Relaxed structures: I4/mmm TaNi2(001) on P63mc AlN(10-10)

5 cells of TaNi2(001) on 3 of AlN(10-10), with [010] along [1-210]; the film is strained by −1.1% and −4.8% in the plane and +2.4% along its normal. The learned potential PET-MAD placed the film on the substrate, for up to three pairs of terminations. DFT then relaxed up to 6 Å on each side of the interface, with the rest of the substrate held and the rest of the film rigid, and the same atoms of each slab alone.

The interface (42 Al, 42 N, 30 Ni and 15 Ta atoms), relaxed in r2SCAN+rVV10:
129
Lattice="3.1016 0 0 0 14.9154 0 0 0 43.2" pbc="T T F"
N 3.1 3.088 6.851
N 3.1 8.06 6.851
N 3.1 13.032 6.851
Al 3.099 4.838 7.047
Al 3.099 9.81 7.047
Al 3.099 14.782 7.047
Al 1.55 2.504 7.617
Al 1.55 7.476 7.617
Al 1.55 12.448 7.617
N 1.548 0.605 7.68
N 1.548 5.576 7.68
N 1.548 10.548 7.68
N 1.55 3.065 9.49
Al 1.55 4.949 9.526
N 1.55 8.037 9.49
Al 1.55 9.921 9.526
N 1.55 13.008 9.49
Al 1.55 14.893 9.526
N 3.1 0.586 10.377
Al 3.1 2.49 10.373
N 3.1 5.558 10.377
Al 3.1 7.461 10.373
N 3.1 10.53 10.377
Al 3.1 12.433 10.373
N 0 3.066 12.171
Al 0 4.963 12.171
N 0 8.038 12.171
Al 0 9.935 12.171
N 0 13.01 12.171
Al 0 14.907 12.171
N 1.551 0.58 13.067
Al 1.551 2.478 13.067
N 1.551 5.552 13.067
Al 1.551 7.449 13.067
N 1.551 10.524 13.067
Al 1.551 12.421 13.067
N 1.551 3.066 14.857
Al 1.551 4.963 14.857
N 1.551 8.038 14.857
Al 1.551 9.935 14.857
N 1.551 13.01 14.857
Al 1.551 14.907 14.857
N 0 0.58 15.753
Al 0 2.478 15.753
N 0 5.552 15.753
Al 0 7.449 15.753
N 0 10.524 15.753
Al 0 12.421 15.753
N 0 3.066 17.543
Al 0 4.963 17.543
N 0 8.038 17.543
Al 0 9.935 17.543
N 0 13.01 17.543
Al 0 14.907 17.543
N 1.551 0.58 18.439
Al 1.551 2.478 18.439
N 1.551 5.552 18.439
Al 1.551 7.449 18.439
N 1.551 10.524 18.439
Al 1.551 12.421 18.439
Al 1.551 0.002 20.24
N 1.552 3.069 20.23
N 1.552 8.032 20.223
Al 1.551 9.932 20.219
N 1.551 13.018 20.216
Al 1.552 4.963 20.266
N 0.001 0.582 21.14
Al 0.001 2.481 21.127
Al 0.001 7.434 21.102
N 0.001 10.527 21.095
Al 0.001 12.423 21.091
N 0.001 5.55 21.195
N 0.001 3.112 22.908
N 0.001 8.059 22.868
Al 0.001 9.939 22.886
N 0.001 12.995 22.878
Al 0.001 14.885 22.953
Al 0.002 5.004 23.059
N 1.552 10.486 23.728
Al 1.552 12.363 23.744
N 1.552 0.617 23.755
Al 1.552 2.484 23.779
Al 1.552 7.562 23.76
N 1.553 5.621 23.966
Ni 1.555 4.091 25.63
Ni 1.555 10.007 25.599
Ni 1.555 0.68 25.658
Ni 1.556 6.528 25.802
Ni 1.556 12.823 26.012
Ta 0.005 2.408 26.867
Ta 0.005 8.285 26.877
Ta 0.005 11.308 27.16
Ta 0.005 14.313 27.193
Ta 0.005 5.274 27.253
Ni 1.556 0.972 28.347
Ni 1.556 9.716 28.33
Ni 1.556 6.915 28.4
Ni 1.556 3.747 28.461
Ni 1.556 12.791 28.542
Ni 0.005 2.332 29.723
Ni 0.006 5.352 29.734
Ni 0.005 8.33 29.707
Ni 0.005 11.241 29.722
Ni 0.005 14.347 29.729
Ta 1.556 0.862 31.092
Ta 1.556 3.845 31.092
Ta 1.556 6.828 31.092
Ta 1.556 9.811 31.092
Ta 1.556 12.794 31.092
Ni 0.003 2.354 32.428
Ni 0.003 5.337 32.428
Ni 0.003 8.32 32.428
Ni 0.003 11.303 32.428
Ni 0.003 14.286 32.428
Ni 1.553 0.863 33.709
Ni 1.553 3.846 33.709
Ni 1.553 6.829 33.709
Ni 1.553 9.812 33.709
Ni 1.553 12.795 33.709
Ta 3.101 2.35 35.116
Ta 3.101 5.333 35.116
Ta 3.101 8.316 35.116
Ta 3.101 11.299 35.116
Ta 3.101 14.282 35.116
Ni 1.549 0.86 36.422
Ni 1.549 3.843 36.422
Ni 1.549 6.826 36.422
Ni 1.549 9.809 36.422
Ni 1.549 12.792 36.422

The strained slab of I4/mmm TaNi2(001) alone (30 Ni and 15 Ta atoms), relaxed in r2SCAN+rVV10:
45
Lattice="3.1016 0 0 0 14.9154 0 0 0 24" pbc="T T F"
Ni 1.562 0.847 6.667
Ni 1.562 3.83 6.667
Ni 1.562 6.813 6.667
Ni 1.562 9.796 6.667
Ni 1.562 12.78 6.667
Ta 0.011 2.339 7.985
Ta 0.011 5.322 7.985
Ta 0.011 8.305 7.985
Ta 0.011 11.288 7.985
Ta 0.011 14.271 7.985
Ni 1.562 0.847 9.352
Ni 1.562 3.83 9.352
Ni 1.562 6.813 9.352
Ni 1.562 9.796 9.352
Ni 1.562 12.78 9.352
Ni 0.011 2.339 10.635
Ni 0.011 5.322 10.635
Ni 0.011 8.305 10.635
Ni 0.011 11.288 10.635
Ni 0.011 14.271 10.635
Ta 1.562 0.847 12.002
Ta 1.562 3.83 12.002
Ta 1.562 6.813 12.002
Ta 1.562 9.796 12.002
Ta 1.562 12.779 12.002
Ni 0.008 2.339 13.338
Ni 0.008 5.322 13.338
Ni 0.008 8.305 13.338
Ni 0.008 11.289 13.338
Ni 0.008 14.272 13.338
Ni 1.559 0.848 14.619
Ni 1.559 3.831 14.619
Ni 1.559 6.814 14.619
Ni 1.559 9.797 14.619
Ni 1.559 12.78 14.619
Ta 0.005 2.335 16.026
Ta 0.005 5.318 16.026
Ta 0.005 8.302 16.026
Ta 0.005 11.285 16.026
Ta 0.005 14.268 16.026
Ni 1.554 0.845 17.332
Ni 1.554 3.828 17.332
Ni 1.554 6.811 17.332
Ni 1.554 9.794 17.332
Ni 1.554 12.778 17.332
